Relaxed structures from a DFT study of Ir on Cu's site at the 1/2⟨110⟩ edge dislocation in Cu (Fm-3m)

They can include metastable forms and reference structures, such as a clean host or a free molecule. Learned potentials proposed many of the starting structures, and made any amorphous part.

The defect in the dipole's cell (Cu743Ir), relaxed in PBEsol with the first 506 atoms held:
744
Lattice="39.2928 0 0 0.0652 24.6673 2.1821 0 0 8.7284" pbc="T T T"
Cu 5.089 1.185 0.643
Cu 7.713 1.241 0.63
Cu 12.999 1.242 0.629
Cu 15.63 1.194 0.639
Cu 10.354 1.254 0.627
Cu 18.799 7.198 0.646
Cu 23.487 0.863 0.704
Cu 20.872 0.974 0.684
Cu 18.251 1.096 0.66
Cu 4.413 7.314 0.707
Cu 16.393 7.328 0.745
Cu 6.801 7.376 0.841
Cu 14.007 7.36 0.882
Cu 9.194 7.347 0.952
Cu 11.606 7.337 0.968
Cu 11.69 3.262 1.247
Cu 1.09 3.043 1.344
Cu 19.637 3.057 1.338
Cu 3.714 3.163 1.313
Cu 6.355 3.248 1.277
Cu 14.358 3.248 1.267
Cu 17.007 3.177 1.303
Cu 9.016 3.266 1.251
Cu 25.071 9.005 1.345
Cu 27.552 8.967 1.328
Cu 30.038 8.955 1.322
Cu 32.524 8.962 1.328
Cu 35.009 8.998 1.342
Cu 27.433 2.8 1.384
Cu 22.25 2.94 1.364
Cu 24.846 2.852 1.379
Cu 22.6 9.085 1.366
Cu 37.483 9.075 1.36
Cu 0.648 9.191 1.385
Cu 20.147 9.207 1.397
Cu 3.089 9.328 1.43
Cu 17.708 9.346 1.448
Cu 22.742 15.31 1.433
Cu 5.526 9.432 1.498
Cu 15.269 9.433 1.52
Cu 20.303 15.45 1.482
Cu 5.437 15.64 1.531
Cu 15.375 15.643 1.532
Cu 17.848 15.568 1.511
Cu 7.921 15.679 1.546
Cu 12.893 15.679 1.548
Cu 10.399 9.442 1.607
Cu 12.832 9.444 1.587
Cu 7.966 9.455 1.571
Cu 10.407 15.689 1.554
Cu 10.356 5.27 1.825
Cu 13.034 5.269 1.841
Cu 4.961 5.233 1.935
Cu 15.742 5.24 1.909
Cu 7.671 5.276 1.856
Cu 21.044 5.02 2.031
Cu 38.989 5.01 2.039
Cu 2.3 5.124 2.001
Cu 18.425 5.138 1.986
Cu 28.745 4.833 2.072
Cu 31.298 4.831 2.073
Cu 23.625 4.925 2.056
Cu 26.189 4.862 2.068
Cu 33.853 4.858 2.071
Cu 36.414 4.918 2.061
Cu 23.883 11.112 2.106
Cu 26.346 11.054 2.075
Cu 21.429 11.22 2.137
Cu 24.061 17.325 2.143
Cu 1.818 11.341 2.164
Cu 18.982 11.357 2.171
Cu 4.266 11.46 2.203
Cu 6.72 11.522 2.248
Cu 16.533 11.468 2.212
Cu 21.652 17.459 2.234
Cu 24.803 23.457 2.235
Cu 22.181 23.559 2.213
Cu 19.561 23.681 2.189
Cu 3.9 23.779 2.171
Cu 16.947 23.789 2.17
Cu 6.506 23.856 2.16
Cu 9.114 23.892 2.158
Cu 11.727 23.894 2.159
Cu 14.338 23.862 2.16
Cu 9.175 11.532 2.286
Cu 11.625 11.528 2.291
Cu 14.078 11.518 2.26
Cu 19.193 17.585 2.266
Cu 6.636 17.729 2.274
Cu 14.188 17.732 2.275
Cu 16.699 17.677 2.273
Cu 9.154 17.755 2.276
Cu 11.671 17.755 2.277
Cu 3.779 1.138 2.835
Cu 6.399 1.22 2.817
Cu 14.316 1.224 2.814
Cu 16.941 1.15 2.831
Cu 9.031 1.251 2.81
Cu 11.678 1.251 2.809
Cu 24.998 6.94 2.784
Cu 27.512 6.899 2.781
Cu 30.03 6.886 2.78
Cu 32.547 6.896 2.782
Cu 35.064 6.934 2.784
Cu 22.495 7.017 2.787
Cu 37.572 7.008 2.784
Cu 0.765 7.115 2.794
Cu 20.02 7.13 2.805
Cu 3.209 7.248 2.841
Cu 25.143 13.148 2.826
Cu 24.791 0.82 2.893
Cu 22.18 0.915 2.877
Cu 19.562 1.036 2.854
Cu 17.591 7.269 2.869
Cu 22.69 13.235 2.871
Cu 20.244 13.369 2.907
Cu 3.01 13.484 2.937
Cu 17.794 13.494 2.938
Cu 5.608 7.36 2.953
Cu 15.2 7.36 2.996
Cu 5.47 13.57 2.965
Cu 7.936 13.607 2.993
Cu 10.403 13.612 3.007
Cu 12.869 13.604 2.997
Cu 15.334 13.572 2.97
Cu 20.692 19.578 3.042
Cu 18.099 19.684 3.009
Cu 5.306 19.753 2.991
Cu 7.864 19.8 2.985
Cu 10.417 19.815 2.985
Cu 12.971 19.803 2.987
Cu 15.529 19.76 2.993
Cu 12.81 7.347 3.118
Cu 7.995 7.365 3.088
Cu 23.334 19.458 3.099
Cu 10.399 7.336 3.155
Cu 7.683 3.263 3.444
Cu 10.353 3.264 3.428
Cu 13.026 3.259 3.437
Cu 20.946 2.996 3.534
Cu 2.4 3.104 3.512
Cu 18.324 3.12 3.504
Cu 5.032 3.214 3.477
Cu 15.685 3.222 3.467
Cu 23.833 9.04 3.537
Cu 26.311 8.982 3.518
Cu 28.795 8.958 3.506
Cu 31.281 8.956 3.506
Cu 33.767 8.975 3.517
Cu 36.248 9.031 3.533
Cu 26.14 2.821 3.565
Cu 23.549 2.892 3.555
Cu 21.371 9.142 3.562
Cu 38.715 9.129 3.553
Cu 1.87 9.259 3.587
Cu 18.926 9.278 3.602
Cu 4.307 9.389 3.643
Cu 23.96 15.253 3.582
Cu 21.523 15.38 3.643
Cu 14.05 9.445 3.74
Cu 16.489 9.4 3.664
Cu 6.747 9.452 3.719
Cu 19.077 15.513 3.68
Cu 4.199 15.605 3.705
Cu 16.613 15.611 3.704
Cu 6.678 15.664 3.721
Cu 9.164 15.687 3.733
Cu 11.65 15.686 3.735
Cu 14.135 15.665 3.723
Cu 22.108 21.536 3.732
Cu 19.487 21.659 3.703
Cu 6.545 21.821 3.673
Cu 14.296 21.827 3.674
Cu 16.885 21.76 3.683
Cu 9.128 21.856 3.671
Cu 11.711 21.858 3.672
Cu 9.183 9.448 3.778
Cu 11.615 9.441 3.786
Cu 9.018 5.274 4.016
Cu 11.693 5.269 4.009
Cu 17.093 5.196 4.133
Cu 6.315 5.265 4.074
Cu 14.385 5.262 4.051
Cu 24.909 4.889 4.246
Cu 35.132 4.884 4.25
Cu 22.338 4.968 4.228
Cu 37.699 4.961 4.234
Cu 0.993 5.065 4.204
Cu 19.741 5.077 4.194
Cu 3.622 5.183 4.154
Cu 27.579 11.041 4.244
Cu 27.468 4.844 4.253
Cu 30.021 4.828 4.255
Cu 32.575 4.841 4.255
Cu 25.114 11.077 4.273
Cu 22.654 11.16 4.304
Cu 20.205 11.288 4.336
Cu 5.203 23.822 4.347
Cu 15.642 23.831 4.346
Cu 7.809 23.879 4.34
Cu 10.42 23.897 4.341
Cu 13.033 23.882 4.341
Cu 3.041 11.406 4.365
Cu 17.758 11.419 4.373
Cu 5.492 11.499 4.407
Cu 15.305 11.501 4.418
Cu 22.862 17.388 4.38
Cu 20.428 17.526 4.438
Cu 23.492 23.503 4.407
Cu 20.87 23.62 4.383
Cu 18.253 23.739 4.361
Cu 7.948 11.531 4.452
Cu 10.4 11.53 4.475
Cu 12.851 11.526 4.461
Cu 17.949 17.636 4.453
Cu 5.379 17.704 4.455
Cu 7.895 17.745 4.457
Cu 12.93 17.747 4.459
Cu 15.445 17.709 4.456
Cu 10.413 17.758 4.459
Cu 20.872 0.974 5.048
Cu 18.251 1.096 5.024
Cu 5.089 1.185 5.007
Cu 7.713 1.241 4.994
Cu 12.999 1.242 4.993
Cu 15.63 1.194 5.003
Cu 10.354 1.254 4.991
Cu 26.254 6.915 4.964
Cu 28.771 6.889 4.962
Cu 31.288 6.888 4.963
Cu 33.806 6.911 4.966
Cu 23.744 6.974 4.967
Cu 36.32 6.966 4.966
Cu 21.253 7.069 4.975
Cu 38.819 7.058 4.969
Cu 1.993 7.179 4.992
Cu 18.799 7.198 5.011
Cu 23.916 13.183 5.031
Cu 23.487 0.863 5.068
Cu 4.413 7.314 5.071
Cu 16.393 7.328 5.109
Cu 21.467 13.3 5.072
Cu 19.02 13.436 5.105
Cu 4.239 13.533 5.133
Cu 16.565 13.54 5.136
Cu 6.801 7.376 5.206
Cu 14.007 7.36 5.246
Cu 6.703 13.594 5.162
Cu 9.17 13.612 5.185
Cu 11.636 13.61 5.187
Cu 14.101 13.593 5.167
Cu 22.005 19.517 5.248
Cu 19.391 19.634 5.205
Cu 16.812 19.727 5.182
Cu 6.586 19.781 5.169
Cu 9.141 19.811 5.166
Cu 11.694 19.812 5.167
Cu 14.249 19.785 5.171
Cu 9.194 7.347 5.316
Cu 11.606 7.337 5.332
Cu 6.355 3.248 5.641
Cu 14.358 3.248 5.632
Cu 9.016 3.266 5.615
Cu 11.69 3.262 5.612
Cu 27.433 2.8 5.749
Cu 22.25 2.94 5.728
Cu 24.846 2.852 5.743
Cu 1.09 3.043 5.708
Cu 19.637 3.057 5.702
Cu 3.714 3.163 5.677
Cu 17.007 3.177 5.668
Cu 25.071 9.005 5.709
Cu 27.552 8.967 5.693
Cu 30.038 8.955 5.686
Cu 32.524 8.962 5.692
Cu 35.009 8.998 5.707
Cu 22.6 9.085 5.73
Cu 37.483 9.075 5.724
Cu 0.648 9.191 5.75
Cu 20.147 9.207 5.761
Cu 3.089 9.328 5.794
Cu 17.708 9.346 5.812
Cu 22.742 15.31 5.798
Cu 20.303 15.45 5.846
Cu 5.526 9.432 5.862
Cu 15.269 9.433 5.884
Cu 7.966 9.455 5.936
Cu 5.437 15.64 5.896
Cu 15.375 15.643 5.896
Cu 17.848 15.568 5.875
Cu 7.921 15.679 5.91
Cu 10.407 15.689 5.918
Cu 12.893 15.679 5.912
Cu 23.424 21.477 5.933
Cu 20.795 21.598 5.898
Cu 18.184 21.713 5.874
Cu 5.251 21.791 5.859
Cu 7.837 21.843 5.854
Cu 13.003 21.847 5.855
Cu 15.589 21.798 5.86
Cu 10.42 21.861 5.854
Cu 10.399 9.442 5.971
Cu 12.832 9.444 5.951
Cu 7.671 5.276 6.22
Cu 10.356 5.27 6.189
Cu 13.034 5.268 6.205
Cu 18.425 5.138 6.35
Cu 4.961 5.233 6.299
Cu 15.742 5.24 6.273
Cu 28.745 4.833 6.436
Cu 31.298 4.831 6.437
Cu 23.625 4.925 6.421
Cu 26.189 4.862 6.432
Cu 33.853 4.858 6.435
Cu 36.414 4.918 6.425
Cu 21.044 5.02 6.395
Cu 38.989 5.01 6.403
Cu 2.3 5.124 6.365
Cu 26.346 11.054 6.439
Cu 23.883 11.112 6.471
Cu 21.429 11.22 6.501
Cu 1.818 11.341 6.528
Cu 18.982 11.357 6.535
Cu 24.061 17.325 6.507
Cu 3.9 23.779 6.536
Cu 16.947 23.789 6.534
Cu 6.506 23.856 6.524
Cu 9.114 23.892 6.523
Cu 11.727 23.894 6.523
Cu 14.338 23.862 6.525
Cu 4.266 11.46 6.567
Cu 6.72 11.522 6.612
Cu 9.175 11.532 6.65
Cu 14.078 11.518 6.624
Cu 16.533 11.468 6.577
Cu 21.652 17.459 6.599
Cu 19.193 17.585 6.631
Cu 6.636 17.729 6.638
Cu 14.188 17.732 6.639
Cu 16.699 17.677 6.637
Cu 9.154 17.755 6.641
Cu 11.671 17.755 6.642
Cu 24.803 23.457 6.599
Cu 22.181 23.559 6.577
Cu 19.561 23.681 6.553
Cu 11.625 11.528 6.655
Cu 24.998 6.94 7.148
Cu 27.512 6.899 7.145
Cu 30.03 6.886 7.144
Cu 32.547 6.896 7.146
Cu 35.064 6.934 7.148
Cu 37.572 7.008 7.148
Cu 22.18 0.915 7.241
Cu 19.562 1.036 7.218
Cu 3.779 1.138 7.199
Cu 6.399 1.22 7.181
Cu 14.316 1.224 7.178
Cu 16.941 1.15 7.195
Cu 9.031 1.251 7.173
Cu 11.678 1.251 7.173
Cu 22.495 7.017 7.151
Cu 0.765 7.115 7.157
Cu 20.02 7.13 7.168
Cu 3.209 7.248 7.204
Cu 17.591 7.269 7.233
Cu 25.143 13.148 7.19
Cu 22.69 13.235 7.235
Cu 24.791 0.82 7.256
Cu 5.608 7.36 7.316
Cu 20.244 13.369 7.271
Cu 3.01 13.484 7.302
Cu 17.794 13.494 7.303
Cu 5.47 13.57 7.33
Cu 15.334 13.572 7.334
Cu 7.864 19.8 7.349
Cu 10.417 19.815 7.349
Cu 15.2 7.36 7.36
Cu 7.936 13.607 7.357
Cu 10.403 13.612 7.371
Cu 12.869 13.604 7.362
Cu 20.692 19.578 7.406
Cu 18.099 19.684 7.374
Cu 5.306 19.753 7.355
Cu 12.971 19.803 7.351
Cu 15.529 19.76 7.357
Cu 10.399 7.336 7.519
Cu 12.809 7.347 7.482
Cu 7.995 7.365 7.452
Cu 23.334 19.458 7.463
Cu 5.032 3.214 7.841
Cu 15.685 3.222 7.83
Cu 7.683 3.263 7.808
Cu 10.353 3.264 7.792
Cu 13.026 3.259 7.801
Cu 26.14 2.821 7.929
Cu 23.549 2.892 7.919
Cu 20.946 2.996 7.898
Cu 2.4 3.104 7.875
Cu 18.324 3.12 7.868
Cu 23.833 9.04 7.901
Cu 26.311 8.982 7.882
Cu 28.795 8.958 7.869
Cu 31.281 8.956 7.869
Cu 33.767 8.975 7.881
Cu 36.248 9.031 7.896
Cu 21.371 9.142 7.926
Cu 38.715 9.129 7.917
Cu 23.96 15.253 7.947
Cu 1.87 9.259 7.951
Cu 18.926 9.278 7.965
Cu 4.307 9.389 8.007
Cu 16.489 9.4 8.028
Cu 21.523 15.379 8.007
Cu 19.077 15.513 8.045
Cu 6.545 21.821 8.037
Cu 14.296 21.827 8.038
Cu 16.885 21.76 8.048
Cu 9.128 21.856 8.036
Cu 11.711 21.858 8.036
Cu 9.183 9.448 8.142
Cu 14.05 9.445 8.104
Cu 6.747 9.452 8.083
Cu 4.199 15.605 8.07
Cu 16.613 15.611 8.069
Cu 6.678 15.664 8.086
Cu 9.164 15.687 8.098
Cu 11.65 15.686 8.099
Cu 14.135 15.665 8.088
Cu 22.108 21.536 8.097
Cu 19.487 21.659 8.067
Cu 11.615 9.441 8.15
Cu 6.315 5.265 8.438
Cu 9.018 5.274 8.38
Cu 11.693 5.269 8.373
Cu 14.385 5.262 8.414
Cu 3.622 5.183 8.518
Cu 17.093 5.196 8.497
Cu 27.468 4.844 8.616
Cu 30.021 4.828 8.618
Cu 32.575 4.841 8.619
Cu 24.909 4.889 8.609
Cu 35.132 4.884 8.613
Cu 22.338 4.968 8.592
Cu 37.699 4.961 8.597
Cu 0.993 5.065 8.568
Cu 19.741 5.077 8.558
Cu 27.579 11.041 8.608
Cu 25.114 11.077 8.637
Cu 22.654 11.16 8.668
Cu 20.205 11.288 8.699
Cu 3.041 11.406 8.729
Cu 17.758 11.419 8.737
Cu 22.862 17.388 8.744
Cu 20.87 23.62 8.748
Cu 18.253 23.739 8.725
Cu 5.203 23.822 8.711
Cu 15.642 23.831 8.711
Cu 7.809 23.879 8.705
Cu 10.42 23.897 8.706
Cu 13.033 23.882 8.706
Cu 5.492 11.499 8.771
Cu 7.948 11.531 8.816
Cu 10.4 11.53 8.839
Cu 12.851 11.526 8.825
Cu 15.305 11.501 8.782
Cu 20.428 17.526 8.803
Cu 17.949 17.636 8.818
Cu 5.379 17.704 8.82
Cu 7.895 17.745 8.822
Cu 12.93 17.747 8.823
Cu 15.445 17.709 8.821
Cu 10.413 17.758 8.824
Cu 23.492 23.503 8.771
Cu 26.254 6.915 9.328
Cu 28.771 6.889 9.326
Cu 31.288 6.888 9.327
Cu 33.806 6.911 9.329
Cu 23.744 6.974 9.331
Cu 36.32 6.966 9.33
Cu 21.253 7.069 9.338
Cu 38.819 7.058 9.332
Cu 1.993 7.179 9.356
Cu 23.916 13.183 9.396
Cu 21.467 13.3 9.436
Cu 19.02 13.436 9.47
Cu 4.239 13.533 9.498
Cu 16.565 13.54 9.501
Cu 6.703 13.594 9.527
Cu 9.17 13.612 9.549
Cu 14.101 13.593 9.532
Cu 16.812 19.727 9.546
Cu 6.586 19.781 9.534
Cu 9.141 19.811 9.531
Cu 11.694 19.812 9.532
Cu 14.249 19.785 9.536
Cu 11.636 13.61 9.552
Cu 22.005 19.517 9.613
Cu 19.391 19.634 9.57
Cu 18.184 21.713 10.239
Cu 5.251 21.791 10.224
Cu 7.837 21.843 10.218
Cu 13.003 21.847 10.22
Cu 15.589 21.798 10.224
Cu 10.42 21.861 10.219
Cu 23.424 21.477 10.297
Cu 20.795 21.598 10.263
Cu 26.095 0.787 0.714
Cu 28.707 0.751 0.715
Cu 31.319 0.752 0.715
Cu 33.928 0.788 0.713
Cu 36.535 0.861 0.703
Cu 39.146 0.965 0.686
Cu 2.471 1.083 0.664
Cu 30.016 2.784 1.385
Cu 32.598 2.799 1.385
Cu 35.184 2.849 1.38
Cu 37.777 2.933 1.366
Cu 25.179 15.216 1.362
Cu 34.923 15.191 1.372
Cu 37.355 15.313 1.446
Cu 0.507 15.442 1.488
Cu 2.963 15.56 1.514
Cu 28.841 17.306 1.911
Cu 31.245 17.296 1.913
Cu 33.627 17.205 2.006
Cu 26.446 17.282 2.004
Cu 28.811 11.034 2.053
Cu 31.276 11.029 2.054
Cu 33.744 11.042 2.076
Cu 36.21 11.1 2.104
Cu 38.666 11.208 2.131
Cu 36.015 17.338 2.174
Cu 38.446 17.455 2.248
Cu 27.432 23.404 2.245
Cu 30.078 23.389 2.246
Cu 32.717 23.406 2.24
Cu 35.347 23.46 2.229
Cu 37.967 23.555 2.213
Cu 1.29 23.671 2.191
Cu 1.624 17.575 2.269
Cu 4.123 17.67 2.273
Cu 27.597 13.119 2.782
Cu 30.048 13.114 2.764
Cu 32.498 13.105 2.786
Cu 34.956 13.129 2.83
Cu 27.399 0.766 2.898
Cu 30.01 0.751 2.898
Cu 32.624 0.764 2.897
Cu 35.232 0.818 2.891
Cu 37.843 0.912 2.878
Cu 1.163 1.025 2.858
Cu 37.41 13.224 2.871
Cu 0.561 13.359 2.908
Cu 0.148 19.569 3.039
Cu 2.739 19.673 3.007
Cu 36.818 19.464 3.089
Cu 26.04 19.385 3.181
Cu 28.743 19.376 3.226
Cu 31.417 19.376 3.218
Ir 34.12 19.356 3.169
Cu 39.079 2.987 3.539
Cu 26.4 15.201 3.505
Cu 28.835 15.203 3.455
Cu 31.267 15.2 3.458
Cu 33.701 15.171 3.518
Cu 28.723 2.789 3.567
Cu 31.307 2.785 3.568
Cu 33.891 2.819 3.565
Cu 36.479 2.885 3.557
Cu 36.145 15.234 3.592
Cu 38.579 15.374 3.65
Cu 1.734 15.504 3.685
Cu 38.046 21.537 3.73
Cu 1.362 21.65 3.704
Cu 3.959 21.751 3.683
Cu 24.743 21.429 3.769
Cu 27.401 21.386 3.8
Cu 30.069 21.385 3.808
Cu 32.73 21.405 3.801
Cu 35.423 21.454 3.77
Cu 27.643 17.295 4.128
Cu 30.054 17.309 4.082
Cu 32.467 17.29 4.14
Cu 30.044 11.031 4.232
Cu 32.51 11.033 4.246
Cu 34.978 11.064 4.273
Cu 37.44 11.148 4.299
Cu 0.596 11.274 4.33
Cu 34.852 17.227 4.312
Cu 25.255 17.289 4.256
Cu 37.243 17.385 4.4
Cu 0.388 17.519 4.444
Cu 26.115 23.425 4.423
Cu 28.749 23.397 4.43
Cu 31.393 23.399 4.429
Cu 34.034 23.429 4.42
Cu 36.663 23.508 4.406
Cu 39.279 23.615 4.385
Cu 2.597 23.728 4.362
Cu 2.87 17.627 4.454
Cu 28.823 13.117 4.95
Cu 2.472 1.084 5.029
Cu 26.37 13.128 4.984
Cu 31.273 13.111 4.952
Cu 33.727 13.112 4.99
Cu 36.184 13.167 5.035
Cu 31.321 0.748 5.079
Cu 26.095 0.788 5.079
Cu 28.705 0.752 5.08
Cu 33.928 0.784 5.076
Cu 36.534 0.856 5.067
Cu 39.147 0.964 5.05
Cu 38.631 13.291 5.072
Cu 1.785 13.424 5.106
Cu 38.149 19.512 5.242
Cu 1.455 19.624 5.203
Cu 4.026 19.717 5.18
Cu 24.678 19.411 5.321
Cu 35.501 19.395 5.323
Cu 27.387 19.376 5.391
Cu 30.063 19.375 5.412
Cu 32.739 19.373 5.402
Cu 30.049 15.203 5.629
Cu 30.016 2.782 5.749
Cu 32.599 2.798 5.749
Cu 35.184 2.847 5.744
Cu 37.776 2.932 5.73
Cu 25.18 15.216 5.726
Cu 27.617 15.199 5.655
Cu 32.483 15.189 5.662
Cu 34.925 15.19 5.746
Cu 37.36 15.304 5.806
Cu 0.508 15.441 5.852
Cu 2.964 15.559 5.879
Cu 36.732 21.475 5.928
Cu 0.058 21.592 5.9
Cu 2.662 21.704 5.875
Cu 26.069 21.399 5.968
Cu 28.734 21.383 5.99
Cu 31.401 21.384 5.99
Cu 34.082 21.389 5.957
Cu 28.843 17.306 6.273
Cu 31.253 17.297 6.277
Cu 28.811 11.034 6.417
Cu 31.277 11.031 6.418
Cu 33.744 11.044 6.441
Cu 26.446 17.282 6.369
Cu 33.648 17.262 6.399
Cu 36.21 11.1 6.469
Cu 38.665 11.209 6.496
Cu 36.041 17.313 6.54
Cu 38.456 17.454 6.611
Cu 1.627 17.576 6.635
Cu 4.124 17.67 6.637
Cu 27.43 23.406 6.611
Cu 30.072 23.393 6.612
Cu 32.721 23.398 6.603
Cu 35.346 23.452 6.591
Cu 37.968 23.554 6.577
Cu 1.292 23.672 6.556
Cu 27.596 13.118 7.145
Cu 30.047 13.113 7.126
Cu 32.5 13.11 7.15
Cu 37.84 0.908 7.241
Cu 1.162 1.024 7.222
Cu 34.957 13.132 7.198
Cu 37.408 13.228 7.236
Cu 30.013 0.746 7.261
Cu 27.4 0.764 7.262
Cu 32.624 0.762 7.259
Cu 35.231 0.816 7.254
Cu 0.561 13.359 7.272
Cu 0.158 19.569 7.403
Cu 2.741 19.674 7.373
Cu 26.036 19.384 7.545
Cu 34.124 19.375 7.522
Cu 36.822 19.452 7.454
Cu 28.728 19.375 7.591
Cu 31.406 19.367 7.583
Cu 28.831 15.201 7.817
Cu 31.261 15.19 7.819
Cu 28.725 2.787 7.931
Cu 31.307 2.786 7.931
Cu 33.891 2.818 7.929
Cu 36.479 2.885 7.92
Cu 39.078 2.986 7.902
Cu 26.399 15.2 7.87
Cu 33.701 15.183 7.882
Cu 36.143 15.242 7.961
Cu 38.578 15.374 8.015
Cu 1.732 15.505 8.05
Cu 3.958 21.751 8.049
Cu 24.745 21.429 8.134
Cu 32.749 21.375 8.149
Cu 35.407 21.426 8.118
Cu 38.039 21.531 8.095
Cu 1.362 21.65 8.068
Cu 27.4 21.387 8.164
Cu 30.072 21.379 8.173
Cu 30.044 17.306 8.445
Cu 27.64 17.294 8.493
Cu 32.446 17.266 8.5
Cu 30.042 11.029 8.595
Cu 32.51 11.031 8.609
Cu 34.979 11.063 8.637
Cu 25.253 17.288 8.621
Cu 34.837 17.273 8.643
Cu 37.44 11.15 8.663
Cu 0.596 11.276 8.694
Cu 39.276 23.612 8.748
Cu 2.597 23.728 8.728
Cu 37.236 17.386 8.766
Cu 0.386 17.519 8.811
Cu 2.872 17.627 8.819
Cu 26.114 23.426 8.789
Cu 28.752 23.394 8.793
Cu 31.401 23.389 8.79
Cu 34.034 23.419 8.782
Cu 36.655 23.5 8.766
Cu 26.37 13.128 9.348
Cu 28.822 13.116 9.314
Cu 31.27 13.102 9.314
Cu 33.727 13.108 9.352
Cu 36.185 13.169 9.399
Cu 38.631 13.294 9.438
Cu 1.784 13.424 9.47
Cu 4.026 19.718 9.544
Cu 35.49 19.412 9.649
Cu 38.142 19.512 9.606
Cu 1.451 19.624 9.568
Cu 24.68 19.412 9.686
Cu 32.753 19.354 9.72
Cu 27.389 19.376 9.758
Cu 30.07 19.373 9.773
Cu 27.616 15.199 10.021
Cu 30.047 15.2 9.994
Cu 32.475 15.165 10.022
Cu 2.659 21.703 10.24
Cu 26.072 21.399 10.334
Cu 31.41 21.377 10.342
Cu 34.079 21.403 10.315
Cu 36.731 21.483 10.286
Cu 0.055 21.591 10.262
Cu 28.738 21.382 10.353
